Relaxed structures from a DFT study of interstitial H near the interface of amorphous HfO2 on monolayer WSe2

They can include metastable forms and reference structures, such as a clean host or a free molecule. Learned potentials proposed many of the starting structures, and made any amorphous part.

A periodic cell (H9Hf50O104Se32W16, charge +1), relaxed in r2SCAN+rVV10:
211
Lattice="13.1978 0 0 0 11.4296 0 0 0 20.1295" pbc="T T T"
Se 8.633 0.623 1.532
Se 6.951 3.476 1.519
Se 10.297 3.474 1.537
Se 5.259 6.342 1.549
Se 8.621 6.366 1.519
Se 1.991 0.618 1.613
Se 5.291 0.646 1.589
Se 11.928 0.626 1.572
Se 3.619 3.448 1.599
Se 0.36 3.477 1.583
Se 1.991 6.347 1.595
Se 11.933 6.335 1.56
Se 0.363 9.199 1.581
Se 3.619 9.239 1.601
Se 6.98 9.228 1.551
Se 10.287 9.212 1.551
W 8.628 2.534 3.182
W 11.903 2.525 3.24
W 5.313 2.555 3.236
W 3.632 5.372 3.232
W 6.964 5.394 3.167
W 10.268 5.387 3.195
W 11.909 8.239 3.232
W 5.302 8.273 3.195
W 8.625 8.264 3.201
W 6.983 11.128 3.216
W 10.268 11.11 3.226
W 1.987 2.516 3.277
W 0.341 5.385 3.251
W 2.004 8.253 3.262
W 0.352 11.094 3.269
W 3.654 11.115 3.276
Se 7.008 3.509 4.833
Se 5.315 6.349 4.818
Se 8.605 6.342 4.838
Se 2.001 0.613 4.945
Se 11.893 0.626 4.915
Se 5.351 0.661 4.919
Se 8.623 0.65 4.882
Se 0.321 3.492 4.925
Se 3.645 3.48 4.913
Se 10.242 3.496 4.877
Se 1.988 6.335 4.903
Se 11.88 6.339 4.903
Se 0.345 9.184 4.926
Se 3.678 9.191 4.919
Se 6.966 9.207 4.865
Se 10.257 9.202 4.894
H 5.881 6.732 7.003
H 2.891 5.854 7.112
O 5.518 3.479 7.252
H 8.575 7.165 7.26
H 0.462 0.534 7.394
O 0.233 11.036 7.586
O 1.081 2.167 7.658
O 3.58 6.188 7.706
O 11.19 2.159 7.86
O 6.184 6.378 7.854
O 8.492 7.798 7.988
Hf 6.022 1.771 8.084
O 13.106 5.233 8.106
O 2.865 9.499 8.216
O 4.063 1.046 8.329
Hf 12.78 3.328 8.266
O 1.123 7.84 8.356
O 8.02 1.386 8.473
Hf 5.041 4.763 8.684
O 12.034 8.785 8.821
O 6.084 11.161 8.889
Hf 0.71 9.82 8.972
Hf 2.409 1.955 9.08
O 3.213 3.836 9.077
Hf 3.038 7.596 9.116
O 10.824 6.561 9.179
Hf 12.904 6.811 9.31
Hf 10.111 8.408 9.303
Hf 4.146 10.562 9.275
Hf 9.999 2.042 9.38
Hf 6.897 7.506 9.45
O 4.997 8.547 9.363
O 8.763 3.737 9.587
O 5.816 2.93 9.7
O 2.078 0.043 9.801
O 11.287 3.824 9.788
O 9.954 11.275 9.786
O 8.162 9.232 9.872
Hf 7.844 11.247 9.882
O 0.717 3.153 10.059
O 6.493 5.521 10.131
O 4.051 5.988 10.24
O 1.649 6.32 10.38
Hf 9.835 5.245 10.509
O 8.744 7.015 10.621
O 2.086 9.082 10.624
Hf 2.466 4.45 10.932
O 12.964 10.679 10.864
Hf 7.304 3.3 11.026
O 8.297 1.424 11.111
O 11.297 1.704 11.052
O 3.07 2.246 11.14
O 12.976 7.77 11.191
O 10.501 8.956 11.226
O 4.25 10.789 11.325
Hf 12.414 3.534 11.508
Hf 11.113 11.105 11.528
O 11.551 5.526 11.595
O 6.388 7.837 11.556
O 6.994 10.504 11.664
Hf 1.627 10.939 11.806
Hf 5.256 6.058 11.894
O 8.884 4.325 12.081
Hf 1.651 7.715 12.097
Hf 8.441 8.677 12.061
O 6.228 1.936 12.343
O 0.915 4.478 12.313
Hf 4.32 1.32 12.393
O 3.781 4.67 12.404
O 3.762 7.805 12.384
O 6.384 4.462 12.482
Hf 5.256 9.362 12.584
Hf 11.668 7.464 12.72
O 0.602 1.117 12.849
O 9.287 10.549 12.875
Hf 7.553 0.499 13.114
H 12.843 0.969 13.099
O 1.285 9.465 13.132
O 2.866 0.207 13.271
O 9.686 7.653 13.286
O 11.32 0.551 13.424
O 11.902 3.518 13.435
O 0.466 7.089 13.641
O 5.525 11.29 13.615
O 8.641 2.171 13.723
O 7.123 8.882 13.686
O 11.844 9.272 13.731
Hf 7.884 4.14 13.93
O 3.687 2.445 14.015
O 5.175 6.287 14.054
O 7.911 6.121 14.177
Hf 10.6 2.276 14.316
Hf 0.204 5.06 14.271
O 11.526 6.094 14.292
Hf 4.253 4.336 14.454
Hf 1.89 1.494 14.56
O 2.588 5.561 14.59
O 4.759 8.98 14.6
Hf 10.28 10.266 14.775
O 0.795 3.147 14.907
O 6.219 3.805 15.029
O 9.615 4.197 15.144
Hf 9.736 6.476 15.148
Hf 6.625 7.507 15.1
Hf 0.271 9.361 15.089
O 7.665 11.33 15.099
Hf 3.455 7.267 15.254
O 1.27 11.195 15.501
O 10.001 0.755 15.596
Hf 5.602 10.71 15.565
O 10.08 8.456 15.781
O 2.018 8.56 15.779
O 11.943 10.498 15.954
O 11.55 2.558 16.152
O 0.06 5.19 16.265
O 5.161 7.087 16.395
O 2.297 2.04 16.549
O 4.2 3.964 16.537
O 7.966 6.847 16.454
O 6.066 1.115 16.643
O 6.653 9.321 16.589
O 12.806 8.07 16.793
O 4.008 11.05 16.828
O 8.12 2.852 16.87
Hf 8.291 0.783 16.952
Hf 0.261 3.196 16.982
Hf 6.179 3.364 17.049
O 10.25 5.847 17.068
O 2.929 6.553 17.071
Hf 11.369 0.571 17.33
Hf 10.097 3.712 17.261
O 9.604 10.601 17.342
Hf 1.933 0.119 17.477
O 0.089 1.167 17.701
Hf 10.733 8.859 17.736
Hf 1.678 7.991 17.84
Hf 12.335 6.113 17.939
O 6.422 5.116 18.015
O 9.954 1.749 18.108
Hf 3.229 3.084 18.142
O 11.899 4.096 18.198
Hf 4.718 6.456 18.224
Hf 8.119 6.407 18.336
Hf 5.092 0.47 18.441
O 1.369 9.913 18.364
O 1.428 3.709 18.469
Hf 7.079 9.415 18.548
O 7.279 0.03 18.567
O 8.84 8.321 18.597
O 5.241 2.56 18.659
O 11.785 10.414 18.689
O 3.133 1.095 18.84
O 9.004 4.572 18.905
O 0.777 6.631 18.888
O 11.254 7.425 18.942
O 6.428 7.472 18.909
O 3.583 8.07 18.909
H 12.734 10.244 18.862
H 4.098 8.901 19.131
O 3.628 4.957 19.156
O 5.242 10.042 19.154
H 2.705 5.26 19.272
H 8.514 3.959 19.47

A periodic cell (H9Hf50O104Se32W16, charge -1), relaxed in r2SCAN+rVV10:
211
Lattice="13.1978 0 0 0 11.4296 0 0 0 20.1295" pbc="T T T"
Se 5.293 0.702 1.389
Se 6.927 3.505 1.549
Se 10.301 3.495 1.543
Se 5.26 6.403 1.541
Se 8.621 6.398 1.484
Se 8.612 0.633 1.578
Se 11.946 0.669 1.579
Se 0.379 3.5 1.587
Se 3.653 3.472 1.635
Se 2.003 6.372 1.599
Se 11.941 6.355 1.565
Se 0.364 9.225 1.585
Se 10.311 9.241 1.55
Se 3.606 9.323 1.646
Se 6.992 9.309 1.572
Se 2.023 0.622 1.662
W 5.318 2.407 3.248
W 8.634 2.571 3.188
W 3.662 5.446 3.239
W 10.255 5.418 3.187
W 6.963 5.481 3.161
W 5.303 8.316 3.195
W 8.673 8.272 3.189
W 11.917 8.262 3.238
W 10.316 11.117 3.232
W 6.807 11.27 3.229
W 1.989 2.546 3.287
W 11.916 2.562 3.252
W 0.36 5.403 3.254
W 1.974 8.27 3.269
W 0.325 11.1 3.286
W 3.834 11.25 3.281
Se 6.984 3.544 4.813
Se 5.332 6.417 4.834
Se 8.608 6.377 4.848
Se 6.986 9.277 4.832
Se 2.041 0.62 4.93
Se 8.611 0.662 4.859
Se 11.899 0.67 4.944
Se 0.342 3.518 4.941
Se 3.676 3.507 4.891
Se 10.236 3.533 4.872
Se 2.001 6.361 4.916
Se 11.882 6.352 4.899
Se 0.343 9.199 4.942
Se 10.267 9.222 4.9
Se 3.681 9.265 4.902
Se 5.405 0.726 5.157
H 2.994 5.853 6.977
H 5.915 6.623 7.029
O 5.448 3.455 7.269
H 8.491 7.135 7.27
H 0.408 0.35 7.455
O 0.988 2.09 7.737
O 3.562 6.096 7.727
O 0.152 10.878 7.713
O 10.976 2.578 7.759
O 6.184 6.302 7.909
Hf 5.978 1.703 7.981
O 8.415 7.768 8.003
O 2.838 9.381 8.212
O 4.05 0.97 8.301
O 7.991 1.353 8.422
Hf 12.718 3.178 8.521
O 13.117 5.061 8.492
O 1.063 7.68 8.561
Hf 5.034 4.695 8.73
O 11.968 8.68 8.927
O 6.05 11.142 8.94
O 10.703 6.436 9.029
Hf 2.409 1.884 9.074
Hf 3.016 7.504 9.107
Hf 0.686 9.669 9.091
Hf 9.895 2.03 9.24
O 3.205 3.778 9.158
Hf 10.033 8.305 9.297
Hf 4.105 10.484 9.274
O 5.03 8.529 9.36
Hf 6.857 7.488 9.48
O 8.793 3.756 9.588
Hf 12.753 6.707 9.561
O 9.873 11.181 9.63
O 5.86 2.9 9.679
O 2.125 11.387 9.789
O 8.125 9.208 9.886
Hf 7.812 11.236 9.874
O 11.739 1.359 10.146
O 0.837 2.917 10.19
O 6.524 5.492 10.206
O 4.095 6.041 10.227
O 11.326 3.694 10.283
Hf 9.905 5.227 10.58
O 1.649 6.219 10.604
O 8.819 7.049 10.726
O 2.263 9.033 10.655
O 13.086 10.601 10.94
Hf 7.311 3.311 11.006
Hf 2.401 4.343 10.994
O 8.414 1.448 11.064
O 3.145 2.119 11.153
O 13.147 8.012 11.216
O 10.523 8.997 11.222
Hf 11.169 11.129 11.233
O 11.568 6.066 11.405
O 4.248 10.754 11.368
O 6.421 7.844 11.607
Hf 12.557 2.777 11.658
O 7.059 10.509 11.698
Hf 1.802 10.847 11.816
Hf 5.262 6.066 11.9
O 8.869 4.359 12.107
Hf 1.754 7.674 12.147
Hf 8.474 8.77 12.079
O 6.306 1.892 12.292
Hf 4.39 1.295 12.43
O 0.881 4.179 12.36
O 3.784 4.67 12.391
O 6.349 4.426 12.525
O 3.852 7.796 12.47
O 11.335 1.27 12.624
Hf 5.311 9.368 12.621
O 0.667 1.139 12.728
Hf 11.73 7.643 12.674
O 9.387 10.668 12.875
H 12.995 0.81 13.042
Hf 7.649 0.514 13.151
O 1.424 9.427 13.189
O 2.916 0.201 13.337
O 11.764 3.73 13.29
O 9.776 8.073 13.533
O 0.465 7.009 13.575
O 5.584 11.294 13.638
O 7.198 8.96 13.728
O 8.618 2.242 13.778
O 11.998 9.462 13.761
Hf 7.872 4.222 13.93
O 3.736 2.466 14.019
Hf 0.038 5.011 14.118
O 8.002 6.222 14.125
O 5.27 6.304 14.074
Hf 10.579 2.394 14.227
O 11.452 6.185 14.172
Hf 4.306 4.368 14.437
Hf 1.935 1.538 14.569
O 2.699 5.601 14.569
O 4.852 8.996 14.63
O 0.65 3.044 14.82
Hf 10.29 9.959 14.79
O 7.671 0.046 15.14
O 10.591 0.554 15.069
O 6.258 3.86 15.077
O 9.617 4.247 15.149
Hf 6.665 7.558 15.117
Hf 9.767 6.476 15.196
Hf 0.387 9.323 15.167
Hf 3.539 7.295 15.253
O 1.201 11.25 15.463
Hf 5.607 10.762 15.606
O 2.223 8.68 15.789
O 10.2 8.3 16.008
O 11.474 2.607 16.097
O 13.169 5.121 16.117
O 11.966 10.144 16.212
O 5.215 7.122 16.427
O 2.303 2.084 16.501
O 4.214 3.998 16.538
O 7.958 6.863 16.481
O 13.16 7.821 16.626
O 6.667 9.393 16.637
O 6.038 1.142 16.727
O 3.977 11.104 16.809
O 8.104 2.861 16.887
Hf 0.216 3.202 16.925
O 9.562 10.656 16.921
Hf 11.408 0.569 17.043
Hf 8.223 0.779 17.043
O 2.972 6.54 17.049
Hf 6.173 3.385 17.08
O 10.198 5.82 17.12
Hf 10.077 3.722 17.27
Hf 1.934 0.116 17.442
O 0.065 1.17 17.589
Hf 12.406 6.157 17.818
Hf 1.731 7.958 17.831
O 9.945 1.644 17.923
Hf 10.606 9.001 17.884
O 6.45 5.13 18.042
Hf 3.195 3.134 18.125
O 11.901 4.111 18.137
Hf 4.722 6.435 18.235
O 1.385 9.9 18.271
O 1.388 3.755 18.384
Hf 8.126 6.41 18.372
Hf 5.038 0.531 18.518
O 7.285 0.026 18.629
O 8.801 8.407 18.646
O 5.193 2.616 18.675
Hf 6.958 9.411 18.651
O 3.075 1.141 18.808
O 11.38 7.528 18.817
O 11.449 10.687 18.769
O 8.985 4.556 18.929
O 0.801 6.579 18.856
O 6.424 7.46 18.927
O 3.599 8.013 18.959
O 5.141 10.059 19.115
O 3.598 4.966 19.163
H 4.068 8.859 19.204
H 2.695 5.297 19.342
H 12.271 10.63 19.276
H 8.511 3.992 19.559

A periodic cell (H9Hf50O104Se32W16, charge +1), relaxed in HSE06+D3(BJ):
211
Lattice="13.1978 0 0 0 11.4296 0 0 0 20.1295" pbc="T T T"
Se 8.667 0.682 1.548
Se 6.984 3.532 1.538
Se 8.653 6.421 1.539
Se 2.024 0.673 1.625
Se 5.321 0.703 1.605
Se 11.961 0.681 1.589
Se 0.394 3.532 1.594
Se 3.654 3.506 1.613
Se 10.33 3.529 1.556
Se 2.022 6.404 1.607
Se 5.289 6.398 1.567
Se 11.964 6.392 1.575
Se 0.397 9.256 1.598
Se 3.65 9.296 1.615
Se 7.01 9.283 1.566
Se 10.319 9.268 1.57
W 5.346 2.612 3.236
W 8.658 2.592 3.187
W 11.94 2.582 3.241
W 0.375 5.439 3.247
W 3.663 5.429 3.231
W 10.301 5.443 3.197
W 6.995 5.45 3.169
W 5.332 8.331 3.194
W 8.655 8.32 3.201
W 11.943 8.293 3.233
W 7.014 11.184 3.213
W 10.3 11.167 3.228
W 2.021 2.573 3.273
W 2.038 8.309 3.262
W 0.385 11.15 3.27
W 3.684 11.17 3.276
Se 7.034 3.568 4.828
Se 5.345 6.409 4.804
Se 8.637 6.397 4.823
Se 6.996 9.265 4.849
Se 2.032 0.671 4.931
Se 5.383 0.714 4.897
Se 8.653 0.707 4.868
Se 11.927 0.683 4.904
Se 0.363 3.547 4.909
Se 3.678 3.537 4.895
Se 10.277 3.551 4.865
Se 2.021 6.389 4.888
Se 11.916 6.391 4.89
Se 0.378 9.239 4.912
Se 3.709 9.249 4.905
Se 10.288 9.257 4.879
H 5.837 6.666 7.008
H 2.881 5.826 7.097
H 8.484 7.116 7.235
O 5.505 3.405 7.259
H 0.387 0.403 7.479
O 1.034 2.14 7.696
O 3.55 6.138 7.716
O 0.16 10.913 7.679
O 11.148 2.253 7.94
O 6.15 6.315 7.851
O 8.405 7.759 7.949
Hf 6.016 1.7 8.092
O 2.82 9.405 8.232
O 4.068 0.959 8.296
O 13.123 5.183 8.309
Hf 12.78 3.302 8.431
O 8.013 1.31 8.489
O 1.055 7.726 8.545
Hf 5.028 4.702 8.681
O 11.943 8.649 8.895
O 6.058 11.104 8.92
Hf 2.438 1.911 9.043
O 10.704 6.402 9.023
O 3.21 3.803 9.09
Hf 2.991 7.527 9.137
Hf 0.652 9.693 9.068
Hf 10.007 8.252 9.273
Hf 4.1 10.485 9.294
O 4.979 8.492 9.371
Hf 9.995 1.954 9.451
Hf 12.75 6.729 9.528
Hf 6.849 7.454 9.451
O 8.844 3.665 9.634
O 5.851 2.89 9.692
O 2.092 0.019 9.815
O 9.911 11.153 9.794
O 8.115 9.154 9.867
Hf 7.824 11.181 9.884
O 0.842 2.997 10.105
O 11.447 3.668 10.147
O 6.467 5.48 10.138
O 4.035 5.95 10.238
Hf 9.947 5.172 10.566
O 1.639 6.286 10.578
O 8.761 6.956 10.623
O 2.18 9.111 10.657
O 12.964 10.633 10.874
O 11.317 1.424 11.005
Hf 7.322 3.283 11.021
Hf 2.461 4.409 10.959
O 8.309 1.385 11.111
O 3.16 2.201 11.11
O 13.073 8.007 11.219
O 10.455 8.883 11.215
O 4.323 10.779 11.338
O 11.599 5.974 11.388
Hf 11.074 10.913 11.518
O 6.397 7.804 11.568
Hf 12.726 2.831 11.691
O 7.055 10.459 11.698
Hf 1.596 10.983 11.802
Hf 5.234 6.047 11.895
O 8.878 4.34 12.099
Hf 1.681 7.759 12.127
Hf 8.427 8.631 12.068
O 6.252 1.918 12.335
Hf 4.344 1.29 12.394
O 0.922 4.278 12.357
O 3.781 4.664 12.417
O 3.801 7.805 12.417
O 6.373 4.447 12.483
Hf 5.276 9.348 12.598
O 0.591 1.262 12.671
Hf 11.683 7.541 12.691
O 9.34 10.575 12.916
Hf 7.574 0.497 13.113
O 1.282 9.512 13.173
O 2.844 0.22 13.26
O 11.796 3.541 13.313
H 12.353 0.736 13.38
O 9.696 7.738 13.352
O 11.379 0.6 13.452
O 0.455 7.027 13.586
O 5.549 11.28 13.621
O 8.61 2.204 13.729
O 7.127 8.869 13.695
O 11.843 9.38 13.714
Hf 7.843 4.178 13.914
O 3.672 2.454 13.999
O 5.2 6.285 14.066
Hf 0.089 5.036 14.181
O 7.924 6.144 14.188
O 11.473 6.087 14.206
Hf 10.512 2.431 14.388
Hf 1.857 1.552 14.483
Hf 4.266 4.34 14.452
O 2.652 5.566 14.625
O 4.78 8.984 14.625
Hf 10.258 10.252 14.846
O 0.669 3.123 14.869
O 6.227 3.815 15.052
O 9.603 4.204 15.14
Hf 9.739 6.502 15.145
Hf 6.619 7.518 15.115
Hf 0.292 9.428 15.078
O 7.674 11.333 15.104
Hf 3.469 7.273 15.27
O 1.259 11.258 15.453
O 10.008 0.803 15.556
Hf 5.614 10.725 15.571
O 10.137 8.441 15.827
O 2.005 8.566 15.767
O 11.956 10.534 15.949
O 11.508 2.616 16.184
O 0 5.194 16.195
O 5.168 7.086 16.414
O 2.269 2.101 16.495
O 4.225 3.976 16.542
O 7.981 6.893 16.461
O 6.642 9.346 16.615
O 6.091 1.133 16.652
O 12.807 8.098 16.815
O 4.018 11.096 16.82
Hf 8.294 0.805 16.945
O 8.132 2.874 16.902
Hf 0.251 3.23 16.955
Hf 6.194 3.404 17.071
O 10.236 5.831 17.059
O 2.938 6.606 17.099
O 9.633 10.608 17.228
Hf 11.372 0.603 17.304
Hf 10.092 3.737 17.344
Hf 1.944 0.177 17.426
O 0.084 1.207 17.664
Hf 1.673 8.038 17.838
Hf 10.749 8.876 17.769
Hf 12.352 6.139 17.911
O 6.434 5.159 18.024
O 9.952 1.738 18.121
Hf 3.224 3.126 18.114
O 11.909 4.129 18.215
Hf 4.716 6.498 18.249
Hf 8.124 6.455 18.345
O 1.363 9.975 18.305
Hf 5.097 0.511 18.434
O 1.433 3.771 18.415
O 7.307 0.042 18.561
O 8.837 8.378 18.611
Hf 7.056 9.444 18.576
O 5.24 2.587 18.655
O 11.777 10.46 18.688
O 3.129 1.144 18.795
H 12.728 10.308 18.847
O 0.769 6.675 18.875
O 11.224 7.398 18.926
O 6.435 7.499 18.932
O 3.581 8.117 18.924
O 8.99 4.62 18.956
O 3.636 4.979 19.16
H 4.084 8.942 19.152
O 5.239 10.099 19.171
H 2.718 5.279 19.279
H 8.495 4.042 19.546

A periodic cell (H9Hf50O104Se32W16, charge +1), relaxed in HSE06+D3(BJ):
211
Lattice="13.1978 0 0 0 11.4296 0 0 0 20.1295" pbc="T T T"
Se 6.952 3.531 1.546
Se 8.622 6.418 1.543
Se 1.994 0.67 1.637
Se 5.29 0.702 1.616
Se 8.639 0.679 1.557
Se 11.935 0.683 1.603
Se 0.366 3.531 1.597
Se 3.626 3.507 1.623
Se 10.303 3.527 1.559
Se 1.996 6.404 1.615
Se 5.261 6.395 1.578
Se 11.934 6.395 1.575
Se 0.367 9.257 1.608
Se 3.619 9.293 1.628
Se 6.977 9.281 1.579
Se 10.29 9.267 1.582
W 5.315 2.612 3.246
W 8.629 2.592 3.191
W 0.346 5.438 3.249
W 3.636 5.429 3.243
W 6.966 5.449 3.179
W 10.271 5.443 3.197
W 5.302 8.326 3.208
W 8.625 8.316 3.209
W 11.914 8.292 3.242
W 6.985 11.183 3.223
W 10.272 11.167 3.237
W 1.991 2.573 3.28
W 11.912 2.586 3.25
W 2.007 8.307 3.272
W 0.357 11.149 3.284
W 3.655 11.169 3.288
Se 7.007 3.566 4.836
Se 5.32 6.406 4.821
Se 8.611 6.394 4.831
Se 2.002 0.673 4.943
Se 5.355 0.714 4.907
Se 8.625 0.709 4.874
Se 11.897 0.687 4.915
Se 0.337 3.549 4.916
Se 3.647 3.536 4.904
Se 10.245 3.556 4.866
Se 1.988 6.386 4.896
Se 11.886 6.387 4.894
Se 0.347 9.235 4.924
Se 3.679 9.246 4.916
Se 6.969 9.263 4.859
Se 10.259 9.255 4.887
H 5.858 6.646 7.045
H 2.888 5.762 7.085
O 5.445 3.433 7.258
H 8.496 7.077 7.307
H 0.39 0.355 7.503
O 0.977 2.094 7.732
O 3.552 6.092 7.699
O 0.155 10.864 7.691
O 10.981 2.558 7.763
O 6.158 6.307 7.898
O 8.41 7.743 7.998
Hf 5.962 1.727 8.067
O 2.833 9.375 8.203
O 4.036 0.962 8.276
O 7.977 1.34 8.414
Hf 12.711 3.193 8.524
O 13.109 5.068 8.453
O 1.062 7.675 8.56
Hf 5.013 4.705 8.722
O 11.961 8.655 8.921
O 6.038 11.148 8.937
O 10.695 6.419 9.021
Hf 2.398 1.881 9.071
O 3.192 3.78 9.149
Hf 3.014 7.507 9.106
Hf 0.674 9.657 9.085
Hf 9.891 2.014 9.243
Hf 10.024 8.282 9.303
O 5.02 8.53 9.34
Hf 4.094 10.477 9.271
Hf 6.845 7.482 9.484
O 8.793 3.736 9.594
Hf 12.749 6.699 9.555
O 9.863 11.176 9.637
O 5.844 2.9 9.685
O 2.124 11.383 9.791
O 8.119 9.193 9.87
Hf 7.811 11.219 9.87
O 11.698 1.354 10.189
O 0.824 2.906 10.184
O 6.511 5.476 10.192
O 4.108 6.049 10.204
O 11.339 3.695 10.274
Hf 9.907 5.217 10.572
O 1.658 6.204 10.6
O 2.256 9.024 10.646
O 8.816 7.042 10.718
O 13.075 10.595 10.927
Hf 7.319 3.308 11.022
Hf 2.387 4.318 11.005
O 8.404 1.436 11.052
O 3.15 2.131 11.136
O 13.148 7.995 11.211
O 10.514 8.989 11.22
Hf 11.154 11.114 11.251
O 11.556 6.07 11.392
O 4.253 10.746 11.358
O 6.415 7.836 11.588
Hf 12.546 2.755 11.665
O 7.075 10.495 11.693
Hf 1.779 10.83 11.813
Hf 5.254 6.06 11.894
O 8.85 4.356 12.094
Hf 1.75 7.657 12.136
Hf 8.479 8.762 12.079
O 6.301 1.878 12.275
Hf 4.383 1.285 12.416
O 0.867 4.153 12.362
O 3.776 4.68 12.385
O 6.34 4.417 12.532
O 3.852 7.789 12.461
Hf 5.309 9.358 12.608
O 0.658 1.123 12.735
O 11.354 1.236 12.668
Hf 11.733 7.63 12.672
O 9.392 10.661 12.876
H 12.975 0.82 13.036
Hf 7.648 0.509 13.137
O 1.424 9.406 13.19
O 2.901 0.207 13.312
O 11.745 3.708 13.284
O 0.468 6.96 13.546
O 9.779 8.076 13.539
O 5.58 11.287 13.615
O 7.19 8.947 13.71
O 8.612 2.241 13.759
O 12.008 9.445 13.758
Hf 7.875 4.22 13.929
O 3.731 2.461 14.003
Hf 0.008 4.987 14.111
O 8.012 6.214 14.129
O 5.281 6.304 14.063
Hf 10.566 2.379 14.241
O 11.444 6.176 14.163
Hf 4.327 4.358 14.427
Hf 1.933 1.541 14.556
O 2.75 5.589 14.599
O 4.86 8.991 14.623
O 0.641 3.036 14.833
Hf 10.315 9.951 14.785
O 7.655 0.033 15.13
O 10.504 0.559 15.119
O 6.275 3.863 15.089
Hf 6.661 7.547 15.09
O 9.613 4.233 15.154
Hf 9.768 6.475 15.196
Hf 0.402 9.336 15.162
Hf 3.552 7.291 15.258
O 1.23 11.245 15.468
Hf 5.615 10.764 15.577
O 2.219 8.666 15.797
O 10.224 8.297 16.007
O 11.468 2.595 16.112
O 13.155 5.12 16.114
O 11.97 10.174 16.176
O 5.229 7.113 16.421
O 2.311 2.072 16.497
O 4.236 3.972 16.537
O 7.964 6.904 16.467
O 6.649 9.409 16.64
O 6.05 1.143 16.71
O 13.159 7.847 16.651
O 4.006 11.103 16.825
O 8.112 2.853 16.911
Hf 0.209 3.208 16.927
Hf 8.232 0.774 17.026
O 9.562 10.638 16.978
Hf 11.399 0.56 17.064
Hf 6.184 3.382 17.084
O 10.164 5.812 17.125
O 2.991 6.562 17.071
Hf 10.079 3.714 17.285
Hf 1.924 0.131 17.444
O 0.066 1.171 17.588
Hf 12.417 6.17 17.818
Hf 1.738 7.977 17.834
O 9.946 1.637 17.944
Hf 10.605 8.988 17.882
O 6.461 5.136 18.038
Hf 3.206 3.126 18.107
O 11.903 4.124 18.139
Hf 4.734 6.447 18.23
Hf 8.136 6.413 18.336
O 1.384 9.916 18.29
O 1.404 3.743 18.379
Hf 5.042 0.515 18.466
O 7.285 0.029 18.618
Hf 6.967 9.412 18.616
O 5.206 2.588 18.683
O 8.802 8.407 18.675
O 3.09 1.137 18.811
O 11.359 7.504 18.826
O 11.534 10.639 18.765
O 0.804 6.597 18.86
O 6.436 7.463 18.941
O 8.985 4.57 18.954
O 3.624 8.036 18.968
H 12.434 10.509 19.089
O 3.61 4.965 19.161
H 4.098 8.874 19.199
O 5.182 10.095 19.199
H 2.698 5.288 19.272
H 8.473 3.999 19.535
